Relaxed structures from a DFT study of C on Al's site next to interstitial O in Al2O3 (R-3c)

They can include metastable forms and reference structures, such as a clean host or a free molecule. Learned potentials proposed many of the starting structures, and made any amorphous part.

A periodic cell (Al75CO115, charge +1), relaxed in HSE06:
191
Lattice="4.7529 10.9763 -4.3267 7.1293 -9.6043 -4.3267 -11.8822 -1.372 -4.3267" pbc="T T T"
O -0.729 -1.487 -11.901
O 1.645 0.115 -11.916
O -0.914 1.369 -11.907
Al 0 -0.004 -11.061
Al 0.002 -2.745 -10.574
Al -2.375 1.376 -10.568
Al 2.377 1.37 -10.597
O 3.092 -2.858 -9.754
O -1.635 -5.348 -9.716
O -3.831 -4.117 -9.731
O 0.919 -4.114 -9.733
O -1.647 -2.849 -9.736
O -4.014 -1.264 -9.746
O 0.728 -1.258 -9.747
O 5.483 -1.255 -9.747
O -1.45 0.007 -9.73
O 3.295 0.013 -9.737
O -4.018 1.259 -9.737
O 0.73 1.264 -9.741
O 5.478 1.261 -9.737
O 3.102 2.849 -9.726
O -1.64 2.853 -9.735
O -3.83 4.104 -9.734
O 0.93 4.102 -9.724
O -1.646 5.371 -9.74
Al -4.758 -5.488 -8.896
Al 0.016 -5.484 -8.879
Al -2.381 -1.369 -8.893
Al 2.377 -1.374 -8.913
Al 7.126 -1.362 -8.889
Al -4.732 2.73 -8.875
Al 0.002 2.733 -8.911
Al 4.757 2.739 -8.929
Al -2.366 6.866 -8.899
Al -4.744 -8.239 -8.4
Al -2.371 -4.115 -8.402
Al 2.371 -4.109 -8.416
Al -4.779 -0.027 -8.388
Al -0.011 -0.005 -8.424
Al 4.759 -0.015 -8.421
Al 9.502 -0.004 -8.405
Al -2.374 4.126 -8.421
Al 2.374 4.099 -8.395
Al -4.753 8.234 -8.404
O -0.925 -9.603 -7.585
O -3.097 -8.345 -7.586
O -5.469 -6.76 -7.577
O -0.724 -6.758 -7.576
O -3.29 -5.503 -7.576
O 1.455 -5.486 -7.567
O -5.476 -4.252 -7.573
O -0.726 -4.233 -7.56
O 4.011 -4.22 -7.571
O -3.082 -2.646 -7.564
O 1.635 -2.633 -7.578
O 6.393 -2.622 -7.569
O -5.573 -1.446 -7.573
O -0.925 -1.371 -7.574
O 3.829 -1.405 -7.64
O 8.579 -1.366 -7.571
O -7.497 -0.093 -7.571
O -3.1 -0.112 -7.573
O 1.615 -0.112 -7.586
O 6.402 -0.11 -7.578
O -5.424 1.517 -7.56
O 4.057 1.519 -7.56
O 8.792 1.485 -7.568
O 6.251 2.74 -7.595
O -3.271 2.76 -7.565
O -5.48 4.009 -7.57
O -0.715 4.018 -7.588
O 8.786 4.008 -7.571
O -7.866 5.595 -7.57
O -3.101 5.604 -7.577
O 1.652 5.597 -7.572
O -5.679 6.858 -7.578
O -0.923 6.869 -7.578
O -3.107 8.127 -7.577
O -0.706 1.487 -7.537
O 1.48 2.71 -7.507
O 4.014 3.973 -7.503
Al 2.443 1.278 -6.757
Al -7.123 -6.856 -6.737
Al -2.367 -6.866 -6.728
Al 2.373 -6.857 -6.727
Al -4.734 -2.777 -6.731
Al -0.01 -2.743 -6.734
Al 4.743 -2.728 -6.733
Al 9.496 -2.708 -6.719
Al 7.168 1.346 -6.722
Al -7.097 1.374 -6.747
Al -2.386 1.372 -6.733
Al -4.75 5.492 -6.733
Al -0.002 5.522 -6.738
Al 4.751 5.494 -6.718
Al -2.372 9.608 -6.741
Al -4.749 -5.5 -6.252
Al -2.391 -1.385 -6.262
Al 2.372 -1.404 -6.273
Al -7.06 -1.331 -6.296
Al 4.914 2.743 -6.329
Al -0.041 2.819 -6.296
Al -2.386 6.87 -6.255
Al 2.369 6.878 -6.262
Al 2.375 -9.598 -6.246
Al 0.001 -5.485 -6.245
Al 4.726 -5.461 -6.248
Al 7.106 -1.37 -6.23
Al -4.746 2.749 -6.243
Al -9.465 2.807 -6.181
Al 7.131 6.832 -6.246
O 3.152 0.045 -5.606
O -8.605 1.369 -5.454
O 3.106 -8.114 -5.405
O 0.913 -6.854 -5.396
O 5.659 -6.85 -5.4
O -1.64 -5.616 -5.394
O 3.095 -5.598 -5.402
O 7.868 -5.616 -5.446
O -8.778 -4.026 -5.401
O -4.02 -4.02 -5.411
O 0.729 -4.006 -5.4
O 5.481 -4.002 -5.41
O 3.29 -2.759 -5.42
O -6.203 -2.745 -5.411
O -1.457 -2.75 -5.403
O -8.778 -1.493 -5.448
O -4.008 -1.492 -5.386
O 0.703 -1.482 -5.42
O 5.462 -1.475 -5.411
O -1.667 0.112 -5.417
O -3.823 1.38 -5.396
O 5.693 1.378 -5.441
O -6.408 2.641 -5.416
O -1.643 2.644 -5.4
O -4.03 4.231 -5.407
O 5.462 4.202 -5.385
O 0.708 4.283 -5.442
O -1.47 5.501 -5.41
O 3.296 5.501 -5.413
O 5.478 6.733 -5.402
O 0.726 6.763 -5.405
O 3.104 8.345 -5.408
O 0.919 9.608 -5.405
O -6.372 0.126 -5.349
O 0.863 1.434 -5.22
O 2.784 2.503 -5.143
Al 4.741 -8.228 -4.55
Al -2.38 -4.127 -4.571
Al 2.383 -4.111 -4.562
Al -0.114 -0.081 -4.553
Al -9.492 -0.01 -4.606
Al -4.74 -0.005 -4.554
Al 4.639 0.064 -4.585
Al -2.392 4.129 -4.564
Al 4.751 8.225 -4.562
Al 2.332 4.267 -4.546
C 1.812 1.916 -4.318
Al 2.391 -6.85 -4.093
Al 0 -2.778 -4.09
Al -4.756 -2.735 -4.095
Al 4.761 -2.718 -4.098
Al -7.109 1.364 -4.09
Al -2.403 1.389 -4.08
Al -0.045 5.513 -4.086
Al 4.761 5.489 -4.067
O 2.245 0.919 -3.451
O 1.396 2.922 -3.485
O 4.007 -1.251 -3.266
O 1.336 -0.141 -3.3
O 1.644 -5.39 -3.232
O -0.923 -4.128 -3.241
O 3.832 -4.113 -3.247
O -3.107 -2.864 -3.243
O 1.646 -2.868 -3.236
O -5.471 -1.259 -3.233
O -0.737 -1.284 -3.232
O -3.294 0.002 -3.238
O -0.764 1.233 -3.218
O -5.473 1.27 -3.225
O -3.112 2.866 -3.238
O -0.953 4.133 -3.241
O 3.772 4.12 -3.244
O 1.625 5.391 -3.225
Al -2.405 -1.382 -2.396
Al 2.435 -1.444 -2.36
Al -0.106 2.745 -2.37
Al -0.06 -0.017 -1.857
O 0.919 -1.378 -1.085
O -1.673 -0.116 -1.063
O 0.726 1.478 -1.124

A periodic cell (Al75CO115, charge -1), relaxed in HSE06:
191
Lattice="4.7529 10.9763 -4.3267 7.1293 -9.6043 -4.3267 -11.8822 -1.372 -4.3267" pbc="T T T"
O -0.74 -1.486 -11.933
O 1.657 0.113 -11.893
O -0.917 1.369 -11.892
Al 0.002 -0.019 -11.054
Al -0.019 -2.774 -10.613
Al -2.359 1.379 -10.568
Al 2.364 1.369 -10.515
O 0.705 -1.311 -9.857
O 0.912 -4.15 -9.763
O 3.101 -2.888 -9.76
O 5.51 -1.284 -9.758
O 0.906 4.147 -9.808
O -1.671 5.401 -9.772
O -1.659 -5.378 -9.724
O -3.84 -4.117 -9.743
O -1.658 -2.869 -9.745
O -4.017 -1.262 -9.737
O -1.461 -0.008 -9.734
O 3.309 -0.019 -9.703
O -4.008 1.273 -9.729
O 0.721 1.254 -9.701
O 5.476 1.25 -9.701
O 3.117 2.83 -9.666
O -1.656 2.869 -9.742
O -3.84 4.129 -9.74
Al 2.315 -1.443 -8.964
Al -4.759 -5.485 -8.899
Al -0.012 -5.5 -8.896
Al -2.378 -1.383 -8.893
Al 7.174 -1.397 -8.9
Al -4.732 2.753 -8.876
Al -0.016 2.818 -8.851
Al 4.792 2.778 -8.891
Al -2.38 6.867 -8.905
Al 4.826 -0.129 -8.474
Al -4.751 -8.228 -8.401
Al 2.395 -4.213 -8.423
Al -2.387 -4.117 -8.417
Al -4.725 0.02 -8.394
Al -0.017 -0.009 -8.399
Al 9.507 0.005 -8.422
Al -2.423 4.137 -8.424
Al 2.365 4.139 -8.388
Al -4.759 8.234 -8.423
O 1.425 -0.633 -7.661
O -0.922 -9.601 -7.551
O -3.103 -8.348 -7.552
O -0.748 -6.766 -7.555
O -5.494 -6.737 -7.59
O 1.443 -5.556 -7.584
O -3.307 -5.474 -7.585
O -0.743 -4.253 -7.574
O 4.044 -4.261 -7.578
O -5.495 -4.215 -7.584
O -3.133 -2.641 -7.58
O 6.409 -2.641 -7.575
O -5.663 -1.363 -7.559
O -0.988 -1.413 -7.585
O 3.835 -1.429 -7.609
O 8.604 -1.38 -7.58
O -3.101 -0.098 -7.56
O 6.452 -0.143 -7.586
O -5.486 1.49 -7.559
O -0.71 1.479 -7.552
O 8.781 1.487 -7.571
O -3.312 2.739 -7.573
O 6.223 2.756 -7.557
O 1.219 3.149 -7.575
O -5.473 4.007 -7.568
O 8.784 4.009 -7.572
O -0.884 4.078 -7.575
O -7.864 5.604 -7.581
O -3.138 5.625 -7.594
O 1.656 5.673 -7.585
O -5.679 6.846 -7.61
O -0.928 6.861 -7.581
O -3.111 8.127 -7.574
O 1.658 -2.886 -7.524
O 4.039 3.95 -7.541
O 2.213 1.296 -7.353
O 4.349 1.279 -7.329
Al -0.012 -2.764 -6.759
C 3.164 0.977 -6.78
Al -0.002 5.435 -6.758
Al -7.128 -6.852 -6.734
Al -2.403 -6.851 -6.719
Al 2.384 -6.881 -6.728
Al 4.756 -2.766 -6.745
Al -4.759 -2.743 -6.726
Al 9.504 -2.748 -6.729
Al -7.146 1.375 -6.734
Al -2.345 1.393 -6.718
Al 7.142 1.371 -6.722
Al -4.765 5.492 -6.739
Al 4.754 5.503 -6.728
Al -2.39 9.604 -6.747
Al 2.297 -1.497 -6.367
Al -4.769 -5.474 -6.267
Al -0.004 -5.5 -6.254
Al 4.756 -5.498 -6.259
Al -2.381 -1.372 -6.253
Al 7.139 -1.375 -6.26
Al -2.371 6.836 -6.27
Al 2.369 6.869 -6.265
Al 7.128 6.875 -6.26
Al 2.377 -9.614 -6.247
Al -7.142 -1.358 -6.244
Al -9.509 2.746 -6.237
Al -4.755 2.731 -6.244
Al 0.123 2.68 -6.227
Al 4.786 2.812 -6.134
O 3.211 0.189 -5.642
O 3.103 -8.127 -5.402
O 0.931 -6.86 -5.403
O 5.672 -6.856 -5.394
O -1.646 -5.61 -5.397
O 3.104 -5.603 -5.412
O 7.854 -5.596 -5.392
O -8.774 -3.986 -5.432
O -4.038 -3.994 -5.416
O 0.709 -4.039 -5.386
O 5.474 -3.998 -5.417
O -1.465 -2.755 -5.416
O -6.221 -2.734 -5.417
O 3.295 -2.734 -5.416
O -8.777 -1.477 -5.404
O -4.033 -1.481 -5.408
O 0.727 -1.525 -5.39
O 5.486 -1.467 -5.419
O -6.406 0.111 -5.405
O -1.65 0.096 -5.394
O -8.585 1.366 -5.396
O -3.832 1.37 -5.4
O -6.403 2.62 -5.396
O -1.632 2.618 -5.402
O -4.013 4.205 -5.41
O 0.722 4.253 -5.368
O 5.518 4.275 -5.386
O -1.46 5.495 -5.398
O 3.312 5.508 -5.413
O 0.736 6.749 -5.416
O 5.483 6.765 -5.417
O 3.102 8.347 -5.426
O 0.925 9.603 -5.41
O 5.733 1.402 -5.346
O 3.215 2.722 -5.252
O 0.848 1.404 -5.225
Al 4.759 -8.233 -4.562
Al -2.384 -4.109 -4.573
Al 2.368 -4.118 -4.576
Al -4.751 0.002 -4.565
Al 0.013 -0.006 -4.557
Al -2.346 4.095 -4.582
Al 2.388 4.156 -4.551
Al 4.748 8.246 -4.588
Al -9.509 0.001 -4.541
Al 4.827 0.017 -4.532
Al 2.328 1.476 -4.156
Al 2.394 -6.853 -4.079
Al 0.001 -2.751 -4.098
Al -4.755 -2.745 -4.083
Al 4.745 -2.74 -4.105
Al -7.135 1.37 -4.081
Al -2.361 1.365 -4.083
Al 0.003 5.478 -4.097
Al 4.764 5.504 -4.075
O 3.825 -4.113 -3.261
O -3.104 -2.826 -3.256
O 4.015 -1.237 -3.294
O 1.494 0.004 -3.267
O 4.014 1.245 -3.264
O 1.649 -5.379 -3.243
O -0.915 -4.114 -3.248
O 1.652 -2.857 -3.248
O -5.489 -1.262 -3.24
O -0.717 -1.263 -3.243
O -3.304 -0.001 -3.241
O -5.489 1.243 -3.23
O -0.756 1.247 -3.179
O -3.102 2.84 -3.239
O 1.653 2.896 -3.197
O -0.916 4.108 -3.235
O 3.849 4.166 -3.191
O 1.651 5.394 -3.238
Al -2.368 -1.364 -2.41
Al 2.374 -1.356 -2.421
Al 0.001 2.741 -2.394
Al 0.002 0.012 -1.925
O 0.923 -1.359 -1.093
O -1.652 -0.113 -1.077
O 0.731 1.485 -1.066

A periodic cell (Al75CO115, charge -3), relaxed in HSE06:
191
Lattice="4.7529 10.9763 -4.3267 7.1293 -9.6043 -4.3267 -11.8822 -1.372 -4.3267" pbc="T T T"
O -0.742 -1.484 -11.882
O -0.965 1.342 -11.889
O 1.606 0.018 -11.731
Al -0.004 -0.006 -11.013
Al 2.362 1.322 -10.677
Al 0.011 -2.743 -10.575
Al -2.375 1.366 -10.583
O -1.629 -5.297 -9.801
O -3.843 -4.104 -9.731
O 0.923 -4.127 -9.737
O 3.099 -2.861 -9.731
O -1.656 -2.831 -9.739
O -4.025 -1.266 -9.734
O 0.689 -1.312 -9.661
O 5.494 -1.292 -9.718
O -1.484 -0.008 -9.721
O 3.311 -0.036 -9.654
O -4.019 1.255 -9.735
O -1.641 2.851 -9.738
O 3.108 2.863 -9.7
O -3.825 4.103 -9.743
O -1.653 5.378 -9.74
O 0.703 1.189 -9.633
O 5.552 1.236 -9.643
O 0.897 4.185 -9.642
Al -4.802 -5.487 -8.891
Al 0.012 -5.526 -8.88
Al -2.379 -1.372 -8.888
Al 2.36 -1.375 -8.883
Al 7.136 -1.375 -8.884
Al -4.745 2.745 -8.905
Al 0.027 2.732 -8.92
Al 4.744 2.73 -8.891
Al -2.407 6.871 -8.907
O -2.307 -7.293 -8.808
Al 2.377 4.118 -8.45
Al -4.664 -8.328 -8.394
Al -2.379 -4.116 -8.426
Al 2.37 -4.111 -8.425
Al -4.75 -0.017 -8.426
Al -0.003 -0.004 -8.386
Al 4.738 -0.005 -8.383
Al 9.517 0.009 -8.415
Al -2.368 4.114 -8.425
Al -4.738 8.424 -8.421
O -5.484 -6.749 -7.59
O -3.316 -5.45 -7.551
O 1.494 -5.473 -7.569
O -5.497 -4.226 -7.575
O -0.728 -4.224 -7.579
O 4.008 -4.216 -7.578
O -3.106 -2.631 -7.571
O 1.645 -2.641 -7.558
O 6.398 -2.64 -7.572
O -5.652 -1.381 -7.573
O -0.934 -1.373 -7.551
O 8.584 -1.363 -7.573
O -3.112 -0.113 -7.569
O 6.401 -0.131 -7.555
O -5.456 1.483 -7.6
O -0.747 1.481 -7.553
O 8.758 1.473 -7.573
O -3.3 2.744 -7.578
O 1.452 2.746 -7.561
O 6.21 2.747 -7.55
O -5.475 4.012 -7.593
O -0.743 4 -7.565
O 4.028 4.011 -7.565
O 8.763 4.004 -7.555
O -7.849 5.621 -7.59
O -3.103 5.587 -7.572
O 1.662 5.619 -7.564
O -5.669 6.876 -7.577
O -0.916 6.851 -7.578
O -3.088 8.1 -7.555
O 3.832 -1.386 -7.547
O 1.642 -0.131 -7.537
O 4.027 1.483 -7.548
O -0.565 -6.727 -7.417
O -0.805 -9.665 -7.303
O -3.366 -8.372 -7.187
Al -2.372 -6.913 -6.824
Al -7.086 1.382 -6.812
Al -4.762 5.509 -6.753
Al 0.005 5.485 -6.751
Al -7.112 -6.865 -6.745
Al 2.39 -6.841 -6.705
Al -4.76 -2.751 -6.729
Al -0.005 -2.75 -6.728
Al 4.744 -2.744 -6.726
Al 9.525 -2.706 -6.738
Al -2.383 1.373 -6.73
Al 2.366 1.369 -6.724
Al 7.126 1.367 -6.732
Al 4.748 5.494 -6.737
Al -2.349 9.541 -6.653
Al 4.733 -5.471 -6.257
Al -0.01 2.744 -6.263
Al 4.754 2.745 -6.255
Al -4.763 2.757 -6.254
Al -2.386 6.845 -6.264
Al 2.376 6.876 -6.257
Al 2.404 -9.617 -6.219
Al -4.741 -5.498 -6.243
Al 0.006 -5.489 -6.21
Al -7.15 -1.365 -6.225
Al -2.375 -1.376 -6.25
Al 2.366 -1.369 -6.24
Al 7.126 -1.377 -6.247
Al 7.134 6.856 -6.249
O -8.735 1.184 -6.049
O 7.634 -5.487 -5.578
O -8.712 -1.612 -5.454
O -6.417 2.637 -5.46
O 3.112 -8.123 -5.39
O 0.952 -6.862 -5.365
O 5.563 -6.84 -5.428
O -1.643 -5.578 -5.392
O 3.091 -5.587 -5.407
O -8.776 -4.066 -5.42
O -4.021 -3.994 -5.405
O 0.728 -4 -5.399
O 5.433 -3.975 -5.413
O -6.187 -2.752 -5.409
O -1.456 -2.744 -5.407
O 3.277 -2.741 -5.407
O -4.014 -1.488 -5.406
O 0.718 -1.483 -5.4
O 5.481 -1.482 -5.419
O -6.384 0.105 -5.395
O -1.661 0.107 -5.413
O 3.095 0.11 -5.418
O -3.843 1.37 -5.413
O 0.909 1.366 -5.425
O 5.689 1.365 -5.425
O -1.667 2.633 -5.422
O 3.102 2.635 -5.425
O -4.026 4.23 -5.424
O 5.491 4.232 -5.423
O 0.715 4.257 -5.449
O -1.468 5.493 -5.421
O 3.295 5.505 -5.437
O 0.722 6.763 -5.417
O 5.48 6.752 -5.415
O 3.12 8.347 -5.407
O 0.936 9.591 -5.4
C -8.611 1.458 -4.817
Al 4.764 -8.219 -4.57
Al -2.372 -4.118 -4.567
Al 2.374 -4.109 -4.556
Al -4.737 -0.021 -4.57
Al 4.747 -0.011 -4.572
Al -2.39 4.116 -4.577
Al 2.373 4.125 -4.608
Al 4.791 8.262 -4.556
Al -0.007 0.012 -4.546
Al 2.376 -6.866 -4.073
Al -4.752 -2.754 -4.087
Al 0.009 -2.727 -4.078
Al 4.738 -2.745 -4.09
Al -2.391 1.374 -4.095
Al 2.368 1.397 -4.068
Al -0.025 5.487 -4.111
Al 4.753 5.511 -4.106
Al -7.056 1.202 -3.825
O 4.092 1.23 -3.352
O 1.523 2.922 -3.386
O 3.83 -4.131 -3.258
O 4.037 -1.28 -3.286
O -0.765 1.258 -3.286
O -3.131 2.859 -3.267
O -0.982 4.124 -3.301
O 3.833 4.153 -3.329
O 1.637 5.438 -3.292
O 1.647 -5.371 -3.241
O -0.91 -4.1 -3.247
O -3.094 -2.846 -3.244
O 1.654 -2.848 -3.242
O -5.456 -1.276 -3.221
O -0.717 -1.256 -3.246
O -3.281 -0.012 -3.246
O 1.456 0.021 -3.244
O -5.401 1.243 -3.199
Al -2.343 -1.364 -2.399
Al 2.413 -1.358 -2.37
Al -0.081 2.74 -2.402
Al 2.193 4.206 -1.997
Al 0.046 0.064 -1.874
O 0.919 -1.348 -1.076
O -1.654 -0.117 -1.082
O 0.578 1.576 -1.13

A periodic cell (Al75CO115, charge +1), relaxed in DD-r2SCAN (32.2% exact exchange):
191
Lattice="4.7188 10.8976 -4.2966 7.0782 -9.5354 -4.2966 -11.797 -1.3622 -4.2966" pbc="T T T"
O -0.727 -1.474 -11.82
O 1.629 0.115 -11.834
O -0.909 1.36 -11.825
Al -0.003 -0.003 -10.984
Al -0.002 -2.724 -10.502
Al -2.361 1.366 -10.497
Al 2.357 1.361 -10.524
O -1.627 -5.311 -9.65
O -3.807 -4.086 -9.664
O 0.908 -4.084 -9.666
O -1.638 -2.827 -9.669
O 3.068 -2.836 -9.686
O -3.987 -1.254 -9.679
O 0.72 -1.249 -9.68
O 5.44 -1.246 -9.679
O -1.444 0.008 -9.664
O 3.267 0.013 -9.67
O -3.992 1.252 -9.67
O 0.722 1.256 -9.674
O 5.435 1.254 -9.669
O -1.631 2.832 -9.667
O 3.077 2.829 -9.658
O -3.806 4.075 -9.667
O 0.919 4.073 -9.657
O -1.637 5.334 -9.672
Al 4.719 2.721 -8.863
Al -4.727 -5.448 -8.833
Al 0.012 -5.444 -8.818
Al -2.367 -1.359 -8.831
Al 2.357 -1.364 -8.849
Al 7.071 -1.351 -8.827
Al -4.701 2.711 -8.813
Al -0.001 2.715 -8.848
Al -2.352 6.818 -8.837
Al 2.351 -4.08 -8.359
Al -0.014 -0.005 -8.367
Al 4.721 -0.013 -8.363
Al -2.36 4.097 -8.364
Al -4.713 -8.179 -8.344
Al -2.358 -4.085 -8.345
Al -4.747 -0.025 -8.332
Al 9.431 -0.003 -8.348
Al 2.353 4.071 -8.338
Al -4.721 8.176 -8.348
O 3.798 -1.393 -7.584
O -0.921 -9.534 -7.532
O -3.079 -8.284 -7.534
O -5.434 -6.712 -7.525
O -0.723 -6.709 -7.524
O -3.269 -5.463 -7.524
O 1.442 -5.446 -7.515
O -5.441 -4.22 -7.52
O -0.724 -4.202 -7.509
O 3.979 -4.188 -7.519
O -3.064 -2.627 -7.512
O 1.62 -2.615 -7.526
O 6.344 -2.603 -7.517
O -5.535 -1.434 -7.522
O -0.921 -1.361 -7.522
O 8.514 -1.356 -7.519
O -7.446 -0.088 -7.52
O -3.081 -0.109 -7.521
O 1.599 -0.11 -7.532
O 6.352 -0.107 -7.526
O -5.388 1.506 -7.507
O -0.704 1.476 -7.485
O 4.022 1.506 -7.506
O 8.724 1.475 -7.516
O -3.25 2.741 -7.513
O 1.466 2.692 -7.455
O 6.199 2.722 -7.54
O 3.98 3.946 -7.451
O -5.444 3.982 -7.518
O -0.714 3.991 -7.535
O 8.719 3.981 -7.519
O -7.813 5.556 -7.518
O -3.082 5.564 -7.525
O 1.636 5.557 -7.52
O -5.64 6.81 -7.526
O -0.919 6.821 -7.526
O -3.089 8.07 -7.525
Al -7.075 -6.806 -6.69
Al -2.353 -6.816 -6.68
Al 2.353 -6.807 -6.68
Al -4.703 -2.756 -6.684
Al -0.013 -2.723 -6.687
Al 4.706 -2.707 -6.686
Al 9.425 -2.688 -6.672
Al 2.419 1.269 -6.707
Al 7.11 1.339 -6.675
Al -7.048 1.366 -6.7
Al -2.372 1.362 -6.686
Al -4.719 5.453 -6.686
Al -0.006 5.483 -6.691
Al 4.713 5.455 -6.672
Al -2.359 9.54 -6.694
Al -7.014 -1.319 -6.253
Al 4.866 2.721 -6.279
Al -0.044 2.8 -6.252
Al 2.354 -9.529 -6.203
Al -4.718 -5.46 -6.21
Al -0.003 -5.446 -6.203
Al 4.689 -5.421 -6.205
Al -2.377 -1.374 -6.22
Al 2.351 -1.394 -6.229
Al 7.052 -1.358 -6.188
Al -4.714 2.73 -6.201
Al -2.372 6.821 -6.213
Al 2.349 6.83 -6.22
Al 7.077 6.784 -6.204
Al -9.401 2.786 -6.142
O 3.122 0.045 -5.559
O 3.08 -8.056 -5.367
O 0.902 -6.805 -5.359
O 5.615 -6.801 -5.364
O -1.632 -5.574 -5.357
O 3.07 -5.557 -5.365
O 7.809 -5.574 -5.408
O -8.717 -3.997 -5.365
O -3.995 -3.991 -5.374
O 0.721 -3.977 -5.363
O 5.439 -3.974 -5.373
O -6.163 -2.724 -5.374
O -1.451 -2.729 -5.366
O 3.263 -2.739 -5.382
O -8.718 -1.481 -5.412
O 0.695 -1.471 -5.383
O 5.42 -1.463 -5.374
O -1.657 0.112 -5.38
O -8.547 1.36 -5.417
O -3.798 1.371 -5.359
O 5.649 1.368 -5.403
O -6.365 2.624 -5.378
O -1.633 2.627 -5.363
O -4.003 4.201 -5.369
O 0.702 4.251 -5.403
O -1.462 5.462 -5.373
O 3.269 5.464 -5.376
O 0.718 6.716 -5.369
O 5.436 6.686 -5.365
O 3.079 8.285 -5.372
O 0.909 9.54 -5.368
O -3.982 -1.48 -5.35
O -6.329 0.125 -5.313
O 5.419 4.172 -5.347
O 0.859 1.427 -5.184
O 2.772 2.487 -5.109
Al -9.427 -0.009 -4.574
Al 4.606 0.064 -4.551
Al 4.703 -8.168 -4.519
Al -2.366 -4.097 -4.54
Al 2.362 -4.082 -4.53
Al -0.114 -0.078 -4.523
Al -4.709 -0.004 -4.522
Al -2.377 4.1 -4.532
Al 2.315 4.238 -4.516
Al 4.714 8.167 -4.53
C 1.803 1.904 -4.286
Al 2.369 -6.801 -4.065
Al -0.003 -2.757 -4.063
Al -4.725 -2.715 -4.067
Al 4.724 -2.698 -4.07
Al -7.061 1.355 -4.064
Al -2.387 1.38 -4.054
Al -0.047 5.474 -4.059
Al 4.725 5.451 -4.04
O 1.39 2.906 -3.459
O 2.22 0.916 -3.417
O 1.328 -0.14 -3.281
O 1.628 -5.351 -3.21
O -0.919 -4.097 -3.22
O 3.802 -4.083 -3.224
O -3.088 -2.841 -3.221
O 1.63 -2.846 -3.215
O -0.735 -1.273 -3.211
O -5.435 -1.25 -3.211
O 3.975 -1.242 -3.243
O -3.272 0.004 -3.216
O -0.757 1.226 -3.199
O -5.437 1.262 -3.203
O -3.092 2.845 -3.216
O -0.948 4.104 -3.219
O 3.743 4.093 -3.222
O 1.611 5.355 -3.204
Al -2.39 -1.371 -2.38
Al -0.106 2.727 -2.354
Al 2.414 -1.432 -2.345
Al -0.063 -0.017 -1.848
O 0.909 -1.368 -1.079
O -1.664 -0.113 -1.057
O 0.719 1.467 -1.119
